Relaxed structures: Mo0.75W0.25Te2 on MoTe2

In the stack, the two sheets are strained by up to about 3% to share a cell.

The stack (Mo22Te50W3), relaxed in r2SCAN+rVV10:
75
Lattice="12.5249 0 0 -6.2624 10.8468 0 0 0 25.0805" pbc="T T F"
Te 7.226 0.278 6.974
Te 3.854 1.113 6.974
Te 0.482 1.947 6.974
Te 9.634 2.781 6.974
Te 6.263 3.616 6.974
Te 2.891 4.45 6.974
Te -0.482 5.284 6.973
Te 8.671 6.119 6.974
Te 5.299 6.953 6.974
Te 1.927 7.788 6.974
Te -1.445 8.622 6.974
Te -4.817 9.456 6.974
Te 4.336 10.291 6.974
Mo 0 0 8.796
Mo 9.152 0.834 8.796
Mo 5.78 1.67 8.796
Mo 2.41 2.504 8.795
Mo -0.963 3.336 8.794
Mo 8.19 4.171 8.795
Mo 4.819 5.008 8.795
Mo 1.446 5.841 8.792
Mo -1.927 6.674 8.793
Mo 7.227 7.509 8.796
Mo 3.854 8.345 8.795
Mo 0.48 9.179 8.794
Mo -2.891 10.013 8.796
Te 7.222 0.279 10.62
Te 3.855 1.114 10.621
Te 0.486 1.947 10.617
Te 9.636 2.778 10.62
Te 6.264 3.616 10.623
Te 2.894 4.454 10.614
Te -0.479 5.282 10.609
Te 8.672 6.114 10.618
Te 5.299 6.955 10.619
Te 1.923 7.79 10.611
Te -1.448 8.619 10.614
Te -4.817 9.455 10.62
Te 4.333 10.292 10.62
Te 2.398 0.171 14.51
Te 8.662 0.171 14.51
Te -0.738 1.979 14.509
Te 5.529 1.977 14.508
Te 2.396 3.781 14.515
Te 8.657 3.788 14.509
Te -0.737 5.596 14.519
Te 5.529 5.589 14.508
Te -3.864 7.403 14.512
Te 2.401 7.399 14.518
Te -0.729 9.213 14.512
Te 5.529 9.207 14.51
Mo 0.308 0.174 16.282
Mo 6.572 0.167 16.284
W 3.441 1.976 16.284
Mo 9.707 1.979 16.284
Mo 0.307 3.781 16.285
Mo 6.57 3.789 16.284
W -2.823 5.595 16.284
Mo 3.446 5.592 16.285
Mo 0.309 7.406 16.285
Mo 6.57 7.397 16.283
Mo -2.817 9.21 16.283
W 3.442 9.21 16.284
Te 2.397 0.171 18.054
Te 8.66 0.17 18.054
Te -0.734 1.978 18.056
Te 5.528 1.978 18.054
Te 2.398 3.785 18.054
Te 8.66 3.786 18.054
Te -0.735 5.594 18.054
Te 5.528 5.594 18.056
Te -3.865 7.401 18.054
Te 2.398 7.402 18.054
Te -0.734 9.209 18.056
Te 5.528 9.209 18.054
